Relaxed point defects in Ba2YSbO6 (Fm-3m)

Each is one defect in a periodic cell, named by the atoms that it adds and removes. Nearby atoms may have rearranged, and its site needn't be the most stable one. Unless it was free, the lattice is the bulk crystal's, which may come from another functional.

One O vacancy (Ba26O77Sb13Y13, charge +2), relaxed in r2SCAN:
129
Lattice="12.6511 0 -4.217 4.217 -12.6511 0 0 4.217 -12.6511" pbc="T T T"
O 12.629 -8.436 -14.873
O 12.628 0.005 -14.87
Ba 10.564 -6.268 -14.81
Ba 10.523 -2.109 -14.761
Ba 14.724 -6.285 -14.733
Ba 10.512 2.065 -14.732
O 12.619 -4.23 -14.646
O 8.4 0.004 -14.64
Y 12.685 -8.439 -12.656
O 14.884 -8.436 -12.728
O 8.179 -6.514 -12.652
O 4.299 -6.243 -12.651
O 12.637 -6.218 -12.655
O 10.618 -4.274 -12.656
Sb 4.206 -4.225 -12.653
O 6.188 -4.181 -12.651
Y 8.396 -4.21 -12.652
O 14.609 -4.219 -12.65
O 4.176 -2.227 -12.652
O 10.393 -0.007 -12.653
O 8.423 1.991 -12.651
O 12.632 2.222 -12.661
Sb 8.539 -8.437 -12.649
O 10.438 -8.44 -12.648
Sb 12.617 -4.227 -12.65
O 12.599 -2.24 -12.65
O 8.392 -1.993 -12.647
O 1.974 -0.037 -12.646
Y 4.179 -0.014 -12.646
O 6.406 0.046 -12.643
Sb 8.403 -0.001 -12.644
Y 12.614 -0.018 -12.631
O 3.96 2.292 -12.65
O 8.174 -8.436 -10.729
O 4.188 -4.223 -10.661
O 12.611 -4.23 -10.658
O 8.41 0.003 -10.649
O 4.319 -8.435 -10.463
Ba 10.572 -6.275 -10.495
Ba 14.752 -6.321 -10.54
Ba 2.081 -2.12 -10.54
Ba 6.3 -2.102 -10.535
Ba 10.516 -2.109 -10.538
Ba 6.364 2.049 -10.488
Ba 10.538 2.1 -10.534
O 12.653 -8.438 -10.44
Ba 6.28 -6.23 -10.447
O 8.419 -4.228 -10.43
O 4.2 0.005 -10.422
O 12.595 -0.003 -10.41
Ba 2.061 2.006 -10.444
O 10.624 -8.439 -8.501
Sb 12.622 -8.437 -8.45
O 12.621 -10.432 -8.443
Sb 4.216 -8.435 -8.448
O 6.196 -8.437 -8.39
Y 8.4 -8.436 -8.429
O 14.612 -8.438 -8.426
O 4.2 -6.443 -8.446
O 12.613 -6.445 -8.448
O 8.42 -6.216 -8.445
Y 4.181 -4.208 -8.421
O 6.42 -4.222 -8.438
Sb 8.416 -4.223 -8.436
O 10.406 -4.224 -8.436
Y 12.627 -4.219 -8.432
O 8.422 -2.234 -8.431
O 4.193 -1.99 -8.43
O 12.623 -1.991 -8.418
O 2.202 -0.003 -8.428
Sb 4.201 -0.004 -8.425
O 6.192 0 -8.432
Y 8.42 -0.013 -8.413
O 10.65 0.002 -8.354
Sb 12.638 0 -8.415
O 4.201 1.99 -8.439
O 4.17 -8.435 -6.454
O 12.602 -8.438 -6.458
Ba 14.711 -10.508 -6.358
O 8.421 -4.221 -6.446
Ba 10.501 -2.145 -6.351
O 4.201 0 -6.433
O 12.741 0.002 -6.4
Ba 6.297 -10.544 -6.325
Ba 10.508 -10.543 -6.325
Ba 6.307 -6.324 -6.316
Ba 10.526 -6.327 -6.321
Ba 14.737 -6.336 -6.326
Ba 2.077 -2.111 -6.333
Ba 6.293 -2.116 -6.327
O 8.427 -8.438 -6.216
O 4.194 -4.214 -6.203
O 12.628 -4.208 -6.203
O 8.375 -0.003 -6.186
O 1.968 -0.002 -4.255
O 4.192 -10.658 -4.203
O 12.611 -10.663 -4.205
O 8.411 -10.428 -4.208
O 14.868 -8.493 -4.224
Y 4.181 -8.422 -4.233
O 6.422 -8.432 -4.222
Sb 8.419 -8.434 -4.222
O 10.41 -8.446 -4.211
Y 12.634 -8.424 -4.23
O 8.429 -6.446 -4.218
O 4.195 -6.205 -4.212
O 12.615 -6.203 -4.215
O 2.205 -4.214 -4.208
Sb 4.202 -4.218 -4.216
O 6.194 -4.214 -4.213
Y 8.422 -4.226 -4.226
O 10.654 -4.154 -4.211
Sb 12.643 -4.207 -4.212
O 4.198 -2.224 -4.205
O 12.738 -2.19 -4.213
O 8.391 -1.99 -4.203
Y 4.171 -0.002 -4.221
O 6.385 0 -4.152
Sb 8.372 -0.001 -4.203
O 10.378 -0.002 -4.218
Y 12.46 0 -4.215
Ba 6.274 -10.444 -2.204
O 8.416 -8.441 -2.225
O 4.203 -4.209 -2.219
Ba 2.059 -2.206 -2.198
Ba 6.349 -2.169 -2.158
Ba 6.299 -6.32 -2.113
O 4.193 -8.442 -1.993
O 3.953 -0.003 -1.918

One Y vacancy (Ba26O78Sb13Y12, charge -3), relaxed in r2SCAN:
129
Lattice="12.6511 0 -4.217 4.217 -12.6511 0 0 4.217 -12.6511" pbc="T T T"
O 12.593 -8.436 -14.868
Ba 14.92 -6.48 -14.918
O 12.648 -0.056 -14.872
Ba 10.699 2.268 -14.922
Ba 10.541 -6.32 -14.757
Ba 10.536 -2.104 -14.756
O 12.639 -4.204 -14.643
O 8.422 -0.017 -14.647
Y 12.668 -8.434 -12.658
Sb 12.66 -4.226 -12.659
O 4.23 -2.2 -12.65
O 8.446 -1.99 -12.653
O 2 -0.055 -12.654
Y 4.21 0.017 -12.652
O 6.447 -0.01 -12.657
Sb 8.443 0.006 -12.661
Y 12.651 0.007 -12.669
O 6.536 -8.432 -12.65
Sb 8.474 -8.431 -12.65
O 10.451 -8.434 -12.638
O 14.871 -8.429 -12.595
O 8.492 -6.429 -12.647
O 12.639 -6.211 -12.641
O 4.22 -6.116 -12.649
Sb 4.218 -4.177 -12.648
O 6.222 -4.164 -12.649
Y 8.43 -4.223 -12.649
O 10.664 -4.21 -12.648
O 14.646 -4.207 -12.636
O 12.657 -2.23 -12.642
O 10.428 -0.013 -12.64
O 8.421 1.991 -12.639
O 4.274 2.22 -12.648
O 12.652 2.217 -12.595
Ba 6.174 -6.477 -10.693
O 12.652 -4.229 -10.663
O 8.428 -0.003 -10.665
Ba 1.951 2.269 -10.699
O 8.487 -8.431 -10.646
O 4.221 -4.159 -10.646
Ba 10.539 -6.325 -10.534
Ba 14.755 -6.32 -10.547
Ba 2.111 -2.11 -10.537
Ba 6.336 -2.112 -10.543
Ba 10.542 -2.117 -10.539
O 12.649 -0.013 -10.452
Ba 6.321 2.104 -10.537
Ba 10.536 2.106 -10.541
O 12.641 -8.44 -10.421
O 8.448 -4.205 -10.426
O 4.227 -0.011 -10.429
O 4.219 -8.432 -10.333
O 12.648 -2.005 -8.488
O 10.646 -0.003 -8.492
Sb 12.647 -0.002 -8.475
O 12.634 -10.429 -8.446
Sb 4.22 -8.432 -8.394
O 6.222 -8.431 -8.377
Y 8.429 -8.432 -8.439
O 10.662 -8.434 -8.422
Sb 12.658 -8.444 -8.426
O 14.642 -8.423 -8.447
O 4.22 -6.429 -8.382
O 12.648 -6.448 -8.441
O 8.445 -6.208 -8.42
Y 4.219 -4.221 -8.44
O 6.442 -4.201 -8.422
Sb 8.434 -4.217 -8.434
O 10.425 -4.232 -8.446
Y 12.649 -4.213 -8.429
O 8.423 -2.225 -8.448
O 4.219 -1.986 -8.428
O 2.225 -0.011 -8.422
Sb 4.21 0.01 -8.443
O 6.206 0 -8.447
Y 8.439 -0.002 -8.431
O 4.233 1.995 -8.423
O 12.649 -0.002 -6.536
O 4.218 -8.421 -6.417
O 12.64 -8.422 -6.441
O 8.42 -4.229 -6.443
O 4.227 0.006 -6.448
Ba 6.332 -10.539 -6.328
Ba 10.546 -10.538 -6.332
Ba 6.326 -6.316 -6.33
Ba 10.532 -6.321 -6.326
Ba 14.757 -6.324 -6.332
Ba 2.113 -2.114 -6.322
Ba 6.329 -2.109 -6.335
Ba 14.917 -10.703 -6.17
O 8.44 -8.431 -6.204
O 12.646 -4.275 -6.223
O 4.215 -4.205 -6.207
Ba 10.693 -1.958 -6.177
O 8.381 -0.003 -6.223
O 4.216 -10.651 -4.274
O 1.997 -0.005 -4.274
O 12.593 -10.653 -4.221
O 8.447 -10.425 -4.229
Y 12.657 -8.451 -4.217
Y 4.216 -8.441 -4.2
O 6.44 -8.421 -4.229
Sb 8.425 -8.44 -4.208
O 10.42 -8.424 -4.212
O 14.868 -8.379 -4.215
O 8.422 -6.445 -4.217
O 4.211 -6.203 -4.227
O 12.638 -6.234 -4.219
O 10.646 -4.27 -4.22
Sb 12.649 -4.257 -4.221
O 2.222 -4.227 -4.233
Sb 4.207 -4.208 -4.211
O 6.203 -4.224 -4.221
Y 8.438 -4.211 -4.22
O 12.648 -2.318 -4.22
O 4.229 -2.223 -4.229
O 8.376 -2.005 -4.222
Y 4.2 0.001 -4.211
O 6.416 -0.001 -4.231
Sb 8.394 -0.003 -4.219
O 10.332 -0.002 -4.219
O 8.446 -8.417 -2.222
O 4.229 -4.23 -2.226
Ba 6.331 -6.33 -2.113
Ba 6.327 -2.114 -2.112
O 4.22 -8.378 -1.997
Ba 1.947 -1.953 -1.951
O 4.274 0.002 -2.001
Ba 6.17 -10.701 -1.947

One Ba vacancy (Ba25O78Sb13Y13, charge -2), relaxed in r2SCAN:
129
Lattice="12.6511 0 -4.217 4.217 -12.6511 0 0 4.217 -12.6511" pbc="T T T"
O 12.657 -8.432 -14.873
O 12.644 0.007 -14.865
Ba 14.8 -6.33 -14.756
Ba 10.548 2.114 -14.755
Ba 10.532 -6.327 -14.748
Ba 10.513 -2.137 -14.73
O 12.643 -4.221 -14.639
O 8.424 -0.018 -14.636
O 6.461 -8.526 -12.737
O 10.437 -8.467 -12.68
Sb 8.435 -8.445 -12.656
O 8.516 -6.471 -12.741
O 4.122 -6.187 -12.734
Sb 4.203 -4.213 -12.655
O 6.178 -4.132 -12.737
O 4.177 -2.211 -12.679
Y 4.211 -0.004 -12.654
O 4.243 2.204 -12.679
O 14.852 -8.473 -12.618
Y 4.273 -8.375 -12.586
Y 12.644 -8.444 -12.648
O 12.646 -6.217 -12.647
Y 8.368 -4.285 -12.588
O 10.647 -4.224 -12.649
Sb 12.644 -4.227 -12.647
O 14.642 -4.222 -12.648
O 12.645 -2.234 -12.645
O 8.429 -2.016 -12.647
O 1.985 0.01 -12.642
O 6.437 -0.024 -12.646
Sb 8.426 -0.023 -12.644
O 10.418 -0.023 -12.645
Y 12.646 -0.006 -12.641
O 8.426 1.971 -12.646
O 12.617 2.201 -12.615
O 8.514 -8.523 -10.68
O 12.644 -4.222 -10.654
O 4.122 -4.132 -10.681
O 8.432 -0.018 -10.653
Ba 14.756 -6.33 -10.554
Ba 10.486 -6.329 -10.539
Ba 6.319 -2.163 -10.538
Ba 2.111 -2.116 -10.537
Ba 10.529 -2.127 -10.534
Ba 6.304 2.109 -10.54
Ba 10.54 2.108 -10.543
Ba 2.103 2.153 -10.54
O 4.125 -8.529 -10.397
O 12.625 -8.436 -10.422
O 8.516 -4.133 -10.398
O 4.212 -0.004 -10.427
O 12.654 -0.005 -10.411
Y 8.364 -8.377 -8.491
Y 4.271 -4.281 -8.495
O 12.63 -10.426 -8.434
Sb 4.203 -8.445 -8.423
O 10.632 -8.438 -8.429
Sb 12.625 -8.434 -8.432
O 14.619 -8.436 -8.431
O 12.629 -6.444 -8.427
Sb 8.436 -4.212 -8.422
O 10.439 -4.189 -8.403
Y 12.644 -4.218 -8.427
O 8.454 -2.209 -8.4
O 4.211 -2.001 -8.433
O 12.656 -1.992 -8.423
O 2.22 -0.006 -8.431
Sb 4.212 -0.004 -8.437
O 6.204 -0.003 -8.432
Y 8.431 -0.004 -8.428
O 10.66 0.006 -8.426
Sb 12.654 -0.002 -8.418
O 4.21 1.994 -8.434
O 6.177 -8.525 -8.34
O 4.118 -6.47 -8.346
O 8.517 -6.188 -8.341
O 6.46 -4.134 -8.342
O 4.179 -8.467 -6.422
O 12.625 -8.434 -6.44
Ba 6.319 -6.329 -6.372
O 8.459 -4.192 -6.418
O 4.213 -0.001 -6.444
O 12.65 -0.003 -6.424
Ba 6.321 -10.537 -6.327
Ba 10.511 -10.52 -6.345
Ba 14.762 -10.545 -6.309
Ba 10.522 -6.324 -6.329
Ba 14.756 -6.333 -6.318
Ba 2.128 -2.135 -6.347
Ba 6.325 -2.119 -6.337
Ba 10.556 -2.092 -6.302
O 8.424 -8.439 -6.211
O 4.21 -4.22 -6.226
O 12.654 -4.217 -6.198
O 8.435 0.007 -6.203
O 4.216 -10.663 -4.202
O 12.655 -10.655 -4.214
O 8.426 -10.428 -4.214
Y 4.204 -8.437 -4.214
O 6.431 -8.436 -4.213
Sb 8.421 -8.437 -4.214
O 10.413 -8.435 -4.212
Y 12.642 -8.431 -4.212
O 14.849 -8.407 -4.242
O 8.426 -6.444 -4.214
O 4.212 -6.211 -4.232
O 12.644 -6.201 -4.203
O 2.222 -4.224 -4.228
Sb 4.214 -4.222 -4.233
O 6.205 -4.216 -4.228
Y 8.43 -4.217 -4.214
O 10.655 -4.213 -4.202
Sb 12.646 -4.207 -4.204
O 4.214 -2.23 -4.234
O 12.643 -2.214 -4.209
O 8.432 -1.988 -4.204
O 1.993 -0.004 -4.204
Y 4.216 -0.002 -4.216
O 6.447 0.006 -4.215
Sb 8.441 0.006 -4.212
O 10.434 0.002 -4.214
O 8.425 -8.436 -2.216
O 4.212 -4.22 -2.239
Ba 6.318 -10.545 -2.058
Ba 6.318 -6.343 -2.102
Ba 2.103 -2.099 -2.096
Ba 6.316 -2.108 -2.102
O 4.177 -8.408 -2.006
O 4.241 -0.035 -2.01
